Relaxed structures from a DFT study of a single Co adatom on bare TiN(111), ending in Ti

They can include metastable forms and reference structures, such as a clean host or a free molecule. Learned potentials proposed many of the starting structures, and made any amorphous part.

A clean slab (N36O12Ti48, net moment 9.1 μB), relaxed in r2SCAN+rVV10 with the first 48 atoms held:
96
Lattice="10.3475 0 0 -5.1737 8.9612 0 0 0 23.7" pbc="T T F"
O 1.725 0 2
O 6.898 0 2
O -0.862 1.494 2
O 4.311 1.494 2
O 1.725 2.987 2
O 6.898 2.987 2
O -0.862 4.481 2
O 4.311 4.481 2
O -3.449 5.974 2
O 1.725 5.974 2
O -0.862 7.468 2
O 4.311 7.468 2
Ti 3.449 0 2.95
Ti 8.623 0 2.95
Ti 0.862 1.494 2.95
Ti 6.036 1.494 2.95
Ti -1.725 2.987 2.95
Ti 3.449 2.987 2.95
Ti 0.862 4.481 2.95
Ti 6.036 4.481 2.95
Ti -1.725 5.974 2.95
Ti 3.449 5.974 2.95
Ti -4.311 7.468 2.95
Ti 0.862 7.468 2.95
N 0 0 4.17
N 5.174 0 4.17
N 2.587 1.494 4.17
N 7.761 1.494 4.17
N 0 2.987 4.17
N 5.174 2.987 4.17
N -2.587 4.481 4.17
N 2.587 4.481 4.17
N 0 5.974 4.17
N 5.174 5.974 4.17
N -2.587 7.468 4.17
N 2.587 7.468 4.17
Ti 1.725 0 5.389
Ti 6.898 0 5.389
Ti -0.862 1.494 5.389
Ti 4.311 1.494 5.389
Ti 1.725 2.987 5.389
Ti 6.898 2.987 5.389
Ti -0.862 4.481 5.389
Ti 4.311 4.481 5.389
Ti -3.449 5.974 5.389
Ti 1.725 5.974 5.389
Ti -0.862 7.468 5.389
Ti 4.311 7.468 5.389
N 3.449 0 6.629
N 8.623 0 6.629
N 0.862 1.494 6.629
N 6.036 1.494 6.629
N -1.725 2.987 6.629
N 3.449 2.987 6.629
N 0.862 4.481 6.629
N 6.036 4.481 6.629
N -1.725 5.974 6.629
N 3.449 5.974 6.629
N -4.311 7.468 6.629
N 0.862 7.468 6.629
Ti 0 0 7.868
Ti 5.174 0 7.868
Ti 2.587 1.494 7.868
Ti 7.761 1.494 7.868
Ti 0 2.987 7.868
Ti 5.174 2.987 7.868
Ti -2.587 4.481 7.868
Ti 2.587 4.481 7.868
Ti 0 5.974 7.868
Ti 5.174 5.974 7.868
Ti -2.587 7.468 7.868
Ti 2.587 7.468 7.868
N 1.725 0 9.083
N 6.898 0 9.083
N -0.862 1.494 9.083
N 4.311 1.494 9.083
N 1.725 2.987 9.083
N 6.898 2.987 9.083
N -0.862 4.481 9.083
N 4.311 4.481 9.083
N -3.449 5.974 9.083
N 1.725 5.974 9.083
N -0.862 7.468 9.083
N 4.311 7.468 9.083
Ti 3.449 0 10.21
Ti 8.623 0 10.21
Ti 0.862 1.494 10.21
Ti 6.036 1.494 10.21
Ti -1.725 2.987 10.21
Ti 3.449 2.987 10.21
Ti 0.862 4.481 10.21
Ti 6.036 4.481 10.21
Ti -1.725 5.974 10.21
Ti 3.449 5.974 10.21
Ti -4.311 7.468 10.21
Ti 0.862 7.468 10.21

A clean slab (N36O12Ti48, net moment 7.5 μB), relaxed in rev-vdW-DF2 with the first 48 atoms held:
96
Lattice="10.3475 0 0 -5.1737 8.9612 0 0 0 23.7" pbc="T T F"
O 1.725 0 2
O 6.898 0 2
O -0.862 1.494 2
O 4.311 1.494 2
O 1.725 2.987 2
O 6.898 2.987 2
O -0.862 4.481 2
O 4.311 4.481 2
O -3.449 5.974 2
O 1.725 5.974 2
O -0.862 7.468 2
O 4.311 7.468 2
Ti 3.449 0 2.95
Ti 8.623 0 2.95
Ti 0.862 1.494 2.95
Ti 6.036 1.494 2.95
Ti -1.725 2.987 2.95
Ti 3.449 2.987 2.95
Ti 0.862 4.481 2.95
Ti 6.036 4.481 2.95
Ti -1.725 5.974 2.95
Ti 3.449 5.974 2.95
Ti -4.311 7.468 2.95
Ti 0.862 7.468 2.95
N 0 0 4.17
N 5.174 0 4.17
N 2.587 1.494 4.17
N 7.761 1.494 4.17
N 0 2.987 4.17
N 5.174 2.987 4.17
N -2.587 4.481 4.17
N 2.587 4.481 4.17
N 0 5.974 4.17
N 5.174 5.974 4.17
N -2.587 7.468 4.17
N 2.587 7.468 4.17
Ti 1.725 0 5.389
Ti 6.898 0 5.389
Ti -0.862 1.494 5.389
Ti 4.311 1.494 5.389
Ti 1.725 2.987 5.389
Ti 6.898 2.987 5.389
Ti -0.862 4.481 5.389
Ti 4.311 4.481 5.389
Ti -3.449 5.974 5.389
Ti 1.725 5.974 5.389
Ti -0.862 7.468 5.389
Ti 4.311 7.468 5.389
N 3.449 0 6.631
N 8.623 0 6.631
N 0.862 1.494 6.631
N 6.036 1.494 6.631
N -1.725 2.987 6.631
N 3.449 2.987 6.631
N 0.862 4.481 6.631
N 6.036 4.481 6.631
N -1.725 5.974 6.631
N 3.449 5.974 6.631
N -4.311 7.468 6.631
N 0.862 7.468 6.631
Ti 0 0 7.872
Ti 5.174 0 7.872
Ti 2.587 1.494 7.872
Ti 7.761 1.494 7.872
Ti 0 2.987 7.872
Ti 5.174 2.987 7.872
Ti -2.587 4.481 7.872
Ti 2.587 4.481 7.872
Ti 0 5.974 7.872
Ti 5.174 5.974 7.872
Ti -2.587 7.468 7.872
Ti 2.587 7.468 7.872
N 1.725 0 9.101
N 6.898 0 9.101
N -0.862 1.494 9.101
N 4.311 1.494 9.101
N 1.725 2.987 9.101
N 6.898 2.987 9.101
N -0.862 4.481 9.101
N 4.311 4.481 9.101
N -3.449 5.974 9.101
N 1.725 5.974 9.101
N -0.862 7.468 9.101
N 4.311 7.468 9.101
Ti 3.449 0 10.21
Ti 8.623 0 10.21
Ti 0.862 1.494 10.21
Ti 6.036 1.494 10.21
Ti -1.725 2.987 10.21
Ti 3.449 2.987 10.21
Ti 0.862 4.481 10.21
Ti 6.036 4.481 10.21
Ti -1.725 5.974 10.21
Ti 3.449 5.974 10.21
Ti -4.311 7.468 10.21
Ti 0.862 7.468 10.21

A clean slab (N36O12Ti48, net moment 8.1 μB), relaxed in RPBE with the first 48 atoms held:
96
Lattice="10.3475 0 0 -5.1737 8.9612 0 0 0 23.7" pbc="T T F"
O 1.725 0 2
O 6.898 0 2
O -0.862 1.494 2
O 4.311 1.494 2
O 1.725 2.987 2
O 6.898 2.987 2
O -0.862 4.481 2
O 4.311 4.481 2
O -3.449 5.974 2
O 1.725 5.974 2
O -0.862 7.468 2
O 4.311 7.468 2
Ti 3.449 0 2.95
Ti 8.623 0 2.95
Ti 0.862 1.494 2.95
Ti 6.036 1.494 2.95
Ti -1.725 2.987 2.95
Ti 3.449 2.987 2.95
Ti 0.862 4.481 2.95
Ti 6.036 4.481 2.95
Ti -1.725 5.974 2.95
Ti 3.449 5.974 2.95
Ti -4.311 7.468 2.95
Ti 0.862 7.468 2.95
N 0 0 4.17
N 5.174 0 4.17
N 2.587 1.494 4.17
N 7.761 1.494 4.17
N 0 2.987 4.17
N 5.174 2.987 4.17
N -2.587 4.481 4.17
N 2.587 4.481 4.17
N 0 5.974 4.17
N 5.174 5.974 4.17
N -2.587 7.468 4.17
N 2.587 7.468 4.17
Ti 1.725 0 5.389
Ti 6.898 0 5.389
Ti -0.862 1.494 5.389
Ti 4.311 1.494 5.389
Ti 1.725 2.987 5.389
Ti 6.898 2.987 5.389
Ti -0.862 4.481 5.389
Ti 4.311 4.481 5.389
Ti -3.449 5.974 5.389
Ti 1.725 5.974 5.389
Ti -0.862 7.468 5.389
Ti 4.311 7.468 5.389
N 3.449 0 6.661
N 8.623 0 6.661
N 0.862 1.494 6.661
N 6.036 1.494 6.661
N -1.725 2.987 6.661
N 3.449 2.987 6.661
N 0.862 4.481 6.661
N 6.036 4.481 6.661
N -1.725 5.974 6.661
N 3.449 5.974 6.661
N -4.311 7.468 6.661
N 0.862 7.468 6.661
Ti 0 0 7.922
Ti 5.174 0 7.922
Ti 2.587 1.494 7.922
Ti 7.761 1.494 7.922
Ti 0 2.987 7.922
Ti 5.174 2.987 7.922
Ti -2.587 4.481 7.922
Ti 2.587 4.481 7.922
Ti 0 5.974 7.922
Ti 5.174 5.974 7.922
Ti -2.587 7.468 7.922
Ti 2.587 7.468 7.922
N 1.725 0 9.163
N 6.898 0 9.163
N -0.862 1.494 9.163
N 4.311 1.494 9.163
N 1.725 2.987 9.163
N 6.898 2.987 9.163
N -0.862 4.481 9.163
N 4.311 4.481 9.163
N -3.449 5.974 9.163
N 1.725 5.974 9.163
N -0.862 7.468 9.163
N 4.311 7.468 9.163
Ti 3.449 0 10.3
Ti 8.623 0 10.3
Ti 0.862 1.494 10.3
Ti 6.036 1.494 10.3
Ti -1.725 2.987 10.3
Ti 3.449 2.987 10.3
Ti 0.862 4.481 10.3
Ti 6.036 4.481 10.3
Ti -1.725 5.974 10.3
Ti 3.449 5.974 10.3
Ti -4.311 7.468 10.3
Ti 0.862 7.468 10.3
